Relaxed structures from a DFT study of an adlayer of NH2 on Ni/Si-terminated NiSi(010) (axes b < a < c)

They can include metastable forms and reference structures, such as a clean host or a free molecule. Learned potentials proposed many of the starting structures, and made any amorphous part.

A slab (H30N15Ni40Si40), relaxed in rev-vdW-DF2 with the first 32 atoms held:
125
Lattice="11.2008 0 0 -5.6004 10.3126 0 0 0 22.5" pbc="T T F"
Ni 1.742 0.04 6
Ni 7.342 0.04 6
Si -0.473 0.931 6
Si 5.128 0.931 6
Ni 1.058 2.618 6
Ni 6.659 2.618 6
Si 3.273 3.509 6
Si 8.873 3.509 6
Ni 1.742 5.196 6
Ni 7.343 5.196 6
Si -0.473 6.087 6
Si 5.128 6.087 6
Ni 1.058 7.774 6
Ni 6.659 7.774 6
Si -2.328 8.666 6
Si 3.273 8.666 6
Si 2.328 1.647 7.682
Si 7.928 1.647 7.682
Ni -1.058 2.538 7.682
Ni 4.542 2.538 7.682
Si 0.473 4.225 7.682
Si 6.073 4.225 7.682
Ni -1.742 5.117 7.682
Ni 3.858 5.117 7.682
Si -3.273 6.803 7.682
Si 2.328 6.803 7.682
Ni -1.058 7.695 7.682
Ni 4.542 7.695 7.682
Si 0.473 9.382 7.682
Si 6.073 9.382 7.682
Ni -1.742 10.273 7.682
Ni 3.858 10.273 7.682
Ni 1.069 2.536 9.334
Ni 6.63 2.646 9.311
Si 8.799 3.528 9.312
Ni 1.718 5.245 9.293
Si 5.152 6.139 9.348
Si -0.5 6.163 9.33
Ni 1.07 7.832 9.29
Ni -3.848 10.298 9.287
Si 10.694 0.852 9.383
Si 3.245 3.45 9.393
Ni 7.272 5.2 9.45
Ni 6.769 7.796 9.425
Si -2.219 8.642 9.434
Si 3.277 8.83 9.357
Ni 7.293 0.144 9.477
Si 5.022 1.054 9.473
Si 0.239 4.189 10.633
Ni -1.114 2.471 10.841
Ni 3.75 5.133 10.803
Ni 4.634 7.81 10.815
Si 2.525 7.062 10.918
Si 2.247 1.369 11.029
Si 5.82 4.172 11.046
Ni -1.783 5.016 10.975
Si -3.03 6.834 10.982
Si 0.424 9.29 10.979
Ni -1.705 10.183 11.013
Si 7.908 1.873 11.116
Si -5.073 9.555 11.11
Ni -0.839 7.457 11.237
Ni 9.533 0.073 11.397
Ni 4.064 2.705 11.579
Ni 1.331 5.505 11.957
Ni 1.096 2.847 12.133
Ni 6.708 7.757 12.341
Ni 7.136 0.222 12.448
Ni 7.209 5.334 12.401
Ni 1.355 7.922 12.634
Ni 6.634 2.859 12.695
Si -0.559 1.473 12.876
Ni -3.697 10.252 12.915
Si 2.804 4.086 13.031
Si 3.228 9.069 13.149
H 3.231 6.359 13.212
Si -0.417 6.547 13.329
Si 4.654 1.588 13.414
H -0.156 4.208 13.414
H -0.462 9.549 13.498
Si 5.539 6.219 13.639
Si 8.601 4.108 13.676
N 3.794 5.612 13.683
H 5.481 8.756 13.695
N 5.639 0.096 13.763
H 8.454 1.767 13.838
N 4.727 8.056 13.88
N 9.29 2.368 14.003
N -0.825 4.813 13.953
Si -3.219 8.34 13.985
N 3.126 0.963 14.209
N 0.172 0.59 14.295
H 2.552 1.779 14.449
N -1.812 7.247 14.496
N 5.615 2.591 14.576
N 0.845 7.08 14.558
H 3.484 5.649 14.666
H 5.918 0.006 14.751
H 10.632 0.105 14.841
H 5.361 3.551 14.824
N 2.348 3.869 14.826
H 1.503 6.348 14.839
H 0.668 1.219 14.934
H -0.534 4.743 14.944
H -2.277 6.405 14.933
H 4.652 8.102 14.91
N 3.084 9.702 14.916
H 7.997 0.143 15.009
H 9.554 2.258 14.993
H 1.499 3.325 14.989
H 3.283 0.435 15.079
H -1.339 7.713 15.283
H 6.119 2.173 15.365
N 8.256 4.576 15.396
N 5.707 5.876 15.403
H 0.633 7.67 15.373
H 3.056 3.606 15.524
H 2.756 8.955 15.542
H 7.274 4.485 15.666
N -3.592 8.689 15.683
H 6.566 6.233 15.821
H -4.387 9.294 15.882
H 4.931 6.167 16.008
H 8.839 4.15 16.127
H -3.41 8.057 16.463

A slab (H30N15Ni40Si40), relaxed in rev-vdW-DF2 with the first 32 atoms held:
125
Lattice="11.2008 0 0 -5.6004 10.3126 0 0 0 22.5" pbc="T T F"
Ni 1.742 0.04 6
Ni 7.342 0.04 6
Si -0.473 0.931 6
Si 5.128 0.931 6
Ni 1.058 2.618 6
Ni 6.659 2.618 6
Si 3.273 3.509 6
Si 8.873 3.509 6
Ni 1.742 5.196 6
Ni 7.343 5.196 6
Si -0.473 6.087 6
Si 5.128 6.087 6
Ni 1.058 7.774 6
Ni 6.659 7.774 6
Si -2.328 8.666 6
Si 3.273 8.666 6
Si 2.328 1.647 7.682
Si 7.928 1.647 7.682
Ni -1.058 2.538 7.682
Ni 4.542 2.538 7.682
Si 0.473 4.225 7.682
Si 6.073 4.225 7.682
Ni -1.742 5.117 7.682
Ni 3.858 5.117 7.682
Si -3.273 6.803 7.682
Si 2.328 6.803 7.682
Ni -1.058 7.695 7.682
Ni 4.542 7.695 7.682
Si 0.473 9.382 7.682
Si 6.073 9.382 7.682
Ni -1.742 10.273 7.682
Ni 3.858 10.273 7.682
Ni 7.324 0.099 9.346
Si 5.17 1.02 9.29
Ni 1.782 5.175 9.3
Si 5.151 6.004 9.341
Si -0.455 6.096 9.326
Ni 6.633 7.751 9.335
Si -2.354 8.658 9.339
Si 3.217 8.681 9.319
Ni 1.695 0.038 9.437
Si -0.487 0.974 9.379
Ni 1.089 2.643 9.415
Ni 6.696 2.678 9.391
Si 3.304 3.509 9.372
Si 8.922 3.504 9.387
Ni 7.362 5.185 9.377
Ni 1.041 7.806 9.375
Ni 3.879 0.017 10.81
Si 2.365 6.72 10.912
Si -3.173 6.846 10.924
Ni 4.462 7.549 10.858
Si 0.349 9.475 10.936
Ni 3.757 10.246 10.915
Si 0.497 4.406 11.042
Ni -1.677 5.12 11.029
Ni -1.082 7.641 10.984
Si 5.8 9.347 10.954
Si 2.323 1.633 11.133
Si 7.986 1.734 11.097
Ni -0.996 2.535 11.098
Ni 4.56 2.616 11.104
Si 6.19 4.179 11.166
Ni 3.944 5.108 11.182
Ni 1.04 7.826 12.212
Ni -3.667 9.884 12.166
Ni 6.525 7.62 12.266
Si 5.141 0.957 12.477
Ni 1.06 2.903 12.53
Ni 7.232 0.083 12.598
Ni 7.52 5.299 12.612
Si 3.173 3.522 12.657
Si 8.952 3.53 12.671
Ni 1.771 5.384 12.757
Si 0.315 0.888 12.993
Ni 6.807 2.675 12.98
Si 4.294 6.491 13.004
Si -0.979 6.738 13.078
H 4.729 8.861 13.359
H 9.338 0.224 13.674
N 5.923 6.129 13.708
Si 2.328 8.661 13.703
N 4.121 8.183 13.842
Si -2.461 9.491 13.919
N 0.206 5.671 13.972
N -2.483 6.138 14.001
H -0.154 8.769 14.015
N 10.186 0.597 14.125
H 5.893 5.119 14.101
N 4.324 0.586 14.168
N 7.393 1.19 14.179
N 1.129 1.879 14.32
N -1.57 3.434 14.343
H -0.235 4.765 14.253
N 3.144 5.897 14.296
N -1.04 8.284 14.261
H 3.925 1.58 14.375
H -1.234 2.46 14.449
N 3.666 3.154 14.356
H -3.013 6.913 14.42
H 6.167 6.687 14.542
H 8.312 1.365 14.595
H 2.095 1.757 14.598
H 4.609 3.512 14.613
N 6.34 3.664 14.736
H 3.495 5.086 14.797
H -2.168 5.536 14.771
H 0.589 6.124 14.811
H 4.44 8.111 14.821
H 5.026 0.424 14.905
H 10.414 0.106 14.994
H 6.752 1.03 14.963
H 2.961 3.439 15.04
H 8.874 3.519 15.034
H 2.786 6.574 14.983
H 0.576 2.262 15.091
H 7.167 4.162 15.087
H -1.025 8.018 15.259
H 6.181 2.953 15.466
N 2.075 8.496 15.477
N -3.27 9.163 15.469
H -4.164 9.648 15.563
H 1.148 8.732 15.833
H 2.76 8.921 16.109
H -2.763 9.241 16.356

A slab (H32N16Ni40Si40), relaxed in rev-vdW-DF2 with the first 32 atoms held:
128
Lattice="11.2008 0 0 -5.6004 10.3126 0 0 0 22.5" pbc="T T F"
Ni 1.742 0.04 6
Ni 7.342 0.04 6
Si -0.473 0.931 6
Si 5.128 0.931 6
Ni 1.058 2.618 6
Ni 6.659 2.618 6
Si 3.273 3.509 6
Si 8.873 3.509 6
Ni 1.742 5.196 6
Ni 7.343 5.196 6
Si -0.473 6.087 6
Si 5.128 6.087 6
Ni 1.058 7.774 6
Ni 6.659 7.774 6
Si -2.328 8.666 6
Si 3.273 8.666 6
Si 2.328 1.647 7.682
Si 7.928 1.647 7.682
Ni -1.058 2.538 7.682
Ni 4.542 2.538 7.682
Si 0.473 4.225 7.682
Si 6.073 4.225 7.682
Ni -1.742 5.117 7.682
Ni 3.858 5.117 7.682
Si -3.273 6.803 7.682
Si 2.328 6.803 7.682
Ni -1.058 7.695 7.682
Ni 4.542 7.695 7.682
Si 0.473 9.382 7.682
Si 6.073 9.382 7.682
Ni -1.742 10.273 7.682
Ni 3.858 10.273 7.682
Si 3.297 3.545 9.346
Si 8.897 3.545 9.345
Si -2.303 8.701 9.346
Si 3.297 8.701 9.346
Ni 1.742 0.05 9.35
Ni 7.342 0.05 9.351
Si -0.505 0.929 9.389
Si 5.095 0.929 9.389
Ni 1.066 2.624 9.403
Ni 6.666 2.624 9.404
Ni 1.742 5.207 9.35
Ni 7.342 5.206 9.35
Si -0.505 6.085 9.389
Si 5.095 6.085 9.389
Ni 1.066 7.781 9.404
Ni 6.666 7.78 9.403
Si 2.503 1.683 10.905
Si 8.104 1.683 10.905
Si -3.097 6.839 10.905
Si 2.503 6.84 10.905
Ni -1.015 2.537 11.017
Ni 4.585 2.537 11.018
Si 0.389 4.303 10.952
Si 5.989 4.303 10.953
Ni -1.015 7.694 11.018
Ni 4.585 7.693 11.018
Si 0.389 9.46 10.953
Si 5.99 9.459 10.952
Ni -1.76 5.014 11.102
Ni 3.84 5.014 11.103
Ni -1.76 10.17 11.103
Ni 3.841 10.17 11.102
Ni 1.714 0.215 12.349
Ni 7.316 0.215 12.349
Ni 1.715 5.371 12.349
Ni 7.315 5.371 12.35
Ni 1.135 2.714 12.402
Ni 6.734 2.714 12.402
Ni 1.134 7.87 12.402
Ni 6.734 7.87 12.402
Si -1.635 3.454 13.01
Si 3.965 3.454 13.012
Si -1.634 8.61 13.012
Si 3.965 8.61 13.011
H 3.553 1.137 13.431
H 9.154 1.136 13.427
H -2.047 6.292 13.43
H 3.553 6.292 13.429
Si 0.259 0.862 13.871
Si 5.859 0.862 13.871
N 2.345 3.438 13.873
N 7.946 3.439 13.872
Si 0.259 6.019 13.871
Si 5.859 6.018 13.872
N -3.255 8.595 13.873
N 2.345 8.595 13.873
N 4.24 1.729 13.978
N 9.84 1.728 13.976
N -1.36 6.885 13.978
N 4.239 6.885 13.977
H 2.068 4.415 14.101
H 7.67 4.416 14.101
H -3.531 9.572 14.1
H 2.069 9.572 14.101
N -0.624 4.351 14.389
N 4.976 4.351 14.391
N -0.624 9.507 14.39
N 4.976 9.507 14.39
H 2.172 2.861 14.712
H 7.774 2.86 14.711
H 0.098 3.692 14.721
H 5.697 3.693 14.726
H -3.427 8.018 14.712
H 2.173 8.017 14.712
H 0.097 8.849 14.724
H 5.698 8.848 14.723
H 3.897 1.771 14.958
H 9.495 1.77 14.955
H -1.704 6.926 14.957
H 3.895 6.926 14.957
H -1.246 4.5 15.202
H 4.352 4.501 15.203
H -1.247 9.658 15.203
H 4.353 9.656 15.203
N 0.819 1.38 15.51
N 6.423 1.38 15.509
N 0.821 6.536 15.51
N 6.421 6.537 15.51
H 1.69 0.952 15.837
H 7.293 0.951 15.835
H 1.69 6.106 15.836
H 7.292 6.109 15.835
H 0.159 1.351 16.295
H 5.763 1.352 16.295
H 0.16 6.508 16.294
H 5.762 6.508 16.296

A slab (H32N16Ni40Si40), relaxed in rev-vdW-DF2 with the first 32 atoms held:
128
Lattice="11.2008 0 0 -5.6004 10.3126 0 0 0 22.5" pbc="T T F"
Ni 1.742 0.04 6
Ni 7.342 0.04 6
Si -0.473 0.931 6
Si 5.128 0.931 6
Ni 1.058 2.618 6
Ni 6.659 2.618 6
Si 3.273 3.509 6
Si 8.873 3.509 6
Ni 1.742 5.196 6
Ni 7.343 5.196 6
Si -0.473 6.087 6
Si 5.128 6.087 6
Ni 1.058 7.774 6
Ni 6.659 7.774 6
Si -2.328 8.666 6
Si 3.273 8.666 6
Si 2.328 1.647 7.682
Si 7.928 1.647 7.682
Ni -1.058 2.538 7.682
Ni 4.542 2.538 7.682
Si 0.473 4.225 7.682
Si 6.073 4.225 7.682
Ni -1.742 5.117 7.682
Ni 3.858 5.117 7.682
Si -3.273 6.803 7.682
Si 2.328 6.803 7.682
Ni -1.058 7.695 7.682
Ni 4.542 7.695 7.682
Si 0.473 9.382 7.682
Si 6.073 9.382 7.682
Ni -1.742 10.273 7.682
Ni 3.858 10.273 7.682
Si -0.445 0.921 9.327
Si 8.86 3.548 9.325
Ni 1.043 7.778 9.327
Si 3.291 8.68 9.336
Ni 1.762 0.024 9.368
Ni 7.332 0.043 9.363
Si 5.1 0.904 9.418
Ni 1.082 2.609 9.382
Ni 6.64 2.645 9.405
Si 3.28 3.532 9.353
Ni 1.709 5.217 9.364
Ni 7.318 5.228 9.376
Si -0.518 6.086 9.383
Si 5.102 6.171 9.371
Ni 6.691 7.797 9.409
Si -2.259 8.687 9.379
Si 2.534 1.636 10.903
Si 8.058 1.696 10.902
Si 0.353 4.246 10.909
Si 5.894 4.34 10.948
Ni 3.788 5.127 10.899
Si 2.44 6.938 10.922
Ni 3.865 10.264 10.935
Ni -1.018 2.507 10.954
Ni 4.571 2.533 11.022
Si -3.114 6.848 10.961
Si 0.446 9.37 11.002
Si 5.988 9.454 10.993
Ni -1.791 4.997 11.082
Ni -0.976 7.635 11.08
Ni 4.537 7.738 11.138
Ni -1.705 10.11 11.147
Ni 1.793 0.142 12.348
Ni 1.566 5.41 12.253
Ni 7.415 0.109 12.353
Ni 1.239 2.731 12.381
Ni 6.644 2.684 12.35
Ni 7.199 5.366 12.377
Ni 6.735 7.865 12.45
Ni 1.213 7.85 12.615
Si 3.59 9.011 12.852
Si -1.563 3.317 12.973
Si -1.749 8.454 13.08
Si 4.407 2.928 13.239
H -2.092 6.095 13.373
H 3.939 6.392 13.374
H 9.192 1.054 13.475
H 3.637 0.754 13.556
N 2.686 3.362 13.723
H 2.538 4.393 13.699
Si 0.328 0.781 13.836
N 7.99 3.286 13.757
N 9.922 1.677 13.941
Si 0.232 5.894 13.92
N -1.437 6.688 13.948
Si 5.991 0.446 13.965
H 7.713 4.263 13.993
N -3.321 8.423 14.03
N 4.332 1.313 14.144
N 2.491 8.268 14.135
Si 5.931 5.579 14.201
N 4.322 6.253 14.328
H -3.6 9.369 14.325
N 4.931 9.517 14.26
N -0.587 4.221 14.39
H 5.518 8.678 14.374
N -0.568 9.179 14.484
H 7.859 2.695 14.593
H 2.994 7.525 14.641
H 2.402 3.038 14.663
H 0.157 3.57 14.695
N 5.261 3.821 14.734
H 3.66 5.664 14.844
H -3.506 7.749 14.797
H 0.073 8.425 14.792
H 2.179 8.982 14.802
H 9.635 1.77 14.934
H -1.796 6.7 14.918
H 3.98 1.349 15.117
H 5.984 3.161 15.065
H 4.407 9.61 15.145
H -1.224 4.306 15.206
H -1.169 9.355 15.307
N 0.886 1.345 15.462
H 4.622 3.942 15.539
N 6.608 1.025 15.562
N 0.704 6.343 15.584
H 1.814 1.022 15.746
N 6.665 6.151 15.737
H 7.563 0.742 15.79
H 1.663 6.626 15.769
H 7.443 5.608 16.119
H 0.265 1.22 16.27
H 6.038 0.898 16.407
H 0.345 5.819 16.384
H 6.022 6.376 16.502

A slab (H32N16Ni40Si40), relaxed in rev-vdW-DF2 with the first 32 atoms held:
128
Lattice="11.2008 0 0 -5.6004 10.3126 0 0 0 22.5" pbc="T T F"
Ni 1.742 0.04 6
Ni 7.342 0.04 6
Si -0.473 0.931 6
Si 5.128 0.931 6
Ni 1.058 2.618 6
Ni 6.659 2.618 6
Si 3.273 3.509 6
Si 8.873 3.509 6
Ni 1.742 5.196 6
Ni 7.343 5.196 6
Si -0.473 6.087 6
Si 5.128 6.087 6
Ni 1.058 7.774 6
Ni 6.659 7.774 6
Si -2.328 8.666 6
Si 3.273 8.666 6
Si 2.328 1.647 7.682
Si 7.928 1.647 7.682
Ni -1.058 2.538 7.682
Ni 4.542 2.538 7.682
Si 0.473 4.225 7.682
Si 6.073 4.225 7.682
Ni -1.742 5.117 7.682
Ni 3.858 5.117 7.682
Si -3.273 6.803 7.682
Si 2.328 6.803 7.682
Ni -1.058 7.695 7.682
Ni 4.542 7.695 7.682
Si 0.473 9.382 7.682
Si 6.073 9.382 7.682
Ni -1.742 10.273 7.682
Ni 3.858 10.273 7.682
Ni 6.661 2.631 9.335
Si 8.907 3.525 9.349
Si -0.453 6.09 9.339
Si -2.352 8.687 9.326
Ni 1.707 0.074 9.382
Ni 7.315 0.06 9.369
Si -0.501 1.014 9.373
Si 5.11 0.952 9.352
Ni 1.079 2.65 9.387
Si 3.336 3.542 9.368
Ni 1.757 5.187 9.365
Ni 7.335 5.191 9.37
Si 5.095 6.044 9.413
Ni 1.075 7.776 9.4
Ni 6.635 7.776 9.388
Si 3.278 8.678 9.36
Si 2.483 1.732 10.935
Si 8.054 1.769 10.931
Si -3.142 6.848 10.907
Si 2.507 6.788 10.925
Si 0.327 9.431 10.925
Si 5.884 9.434 10.904
Ni 3.8 10.267 10.906
Si 6.051 4.215 11.019
Si 0.396 4.301 10.996
Ni -1.726 5.106 10.955
Ni 4.568 7.649 11.03
Ni -1.029 7.677 10.979
Ni -1.799 10.213 10.958
Ni 4.624 2.49 11.063
Ni 3.889 4.955 11.146
Ni -1.046 2.575 11.153
Ni 7.213 0.219 12.259
Ni 1.468 0.283 12.303
Ni 1.794 5.276 12.377
Ni 7.427 5.262 12.367
Ni 6.666 7.844 12.36
Ni 1.161 7.861 12.39
Ni 1.17 2.737 12.469
Ni 6.822 2.666 12.617
Si -2.031 3.821 12.864
Si 3.835 3.29 13.064
Si -1.391 8.275 13.062
Si 4.346 8.063 13.215
H 3.554 0.906 13.295
H 9.514 1.214 13.485
H 3.617 5.873 13.556
H -2.035 6.115 13.646
N -3.102 8.472 13.681
N 2.63 8.49 13.728
H -3.344 9.489 13.747
H 2.508 9.523 13.789
Si 5.864 0.682 13.92
N 4.189 1.472 13.912
Si 0.338 5.827 13.916
Si 5.982 5.617 13.954
N 2.302 3.21 14.074
N 4.309 6.451 14.131
N -1.28 6.719 14.102
Si 0.324 0.365 14.204
N 8.062 3.102 14.175
N -0.661 4.252 14.29
N 9.954 1.107 14.416
H -0.098 3.393 14.365
H 2.025 4.135 14.424
N -0.538 9.312 14.433
N 5.044 4.009 14.454
H -3.274 8.038 14.603
H 8.558 2.374 14.705
H 5.729 3.269 14.672
H 2.361 8.11 14.652
N 5.242 8.935 14.695
H 2.134 2.494 14.806
H 7.782 3.855 14.814
H 0.229 8.717 14.79
H 3.787 1.442 14.865
H 9.301 0.588 15.014
H 5.965 8.258 15
H 3.968 6.491 15.107
H -1.545 6.844 15.096
H -1.179 4.317 15.181
H -1.19 9.428 15.235
H 4.481 4.128 15.313
N 0.937 6.366 15.531
H 4.617 9.042 15.515
N 6.426 0.969 15.581
N 6.573 6.202 15.557
N 1.151 0.856 15.723
H 7.053 1.736 15.8
H 1.87 6.045 15.796
H 7.542 5.971 15.783
H 1.898 0.244 16.061
H 5.888 0.696 16.404
H 6.01 6.061 16.405
H 0.333 6.254 16.354
H 0.547 1.088 16.518
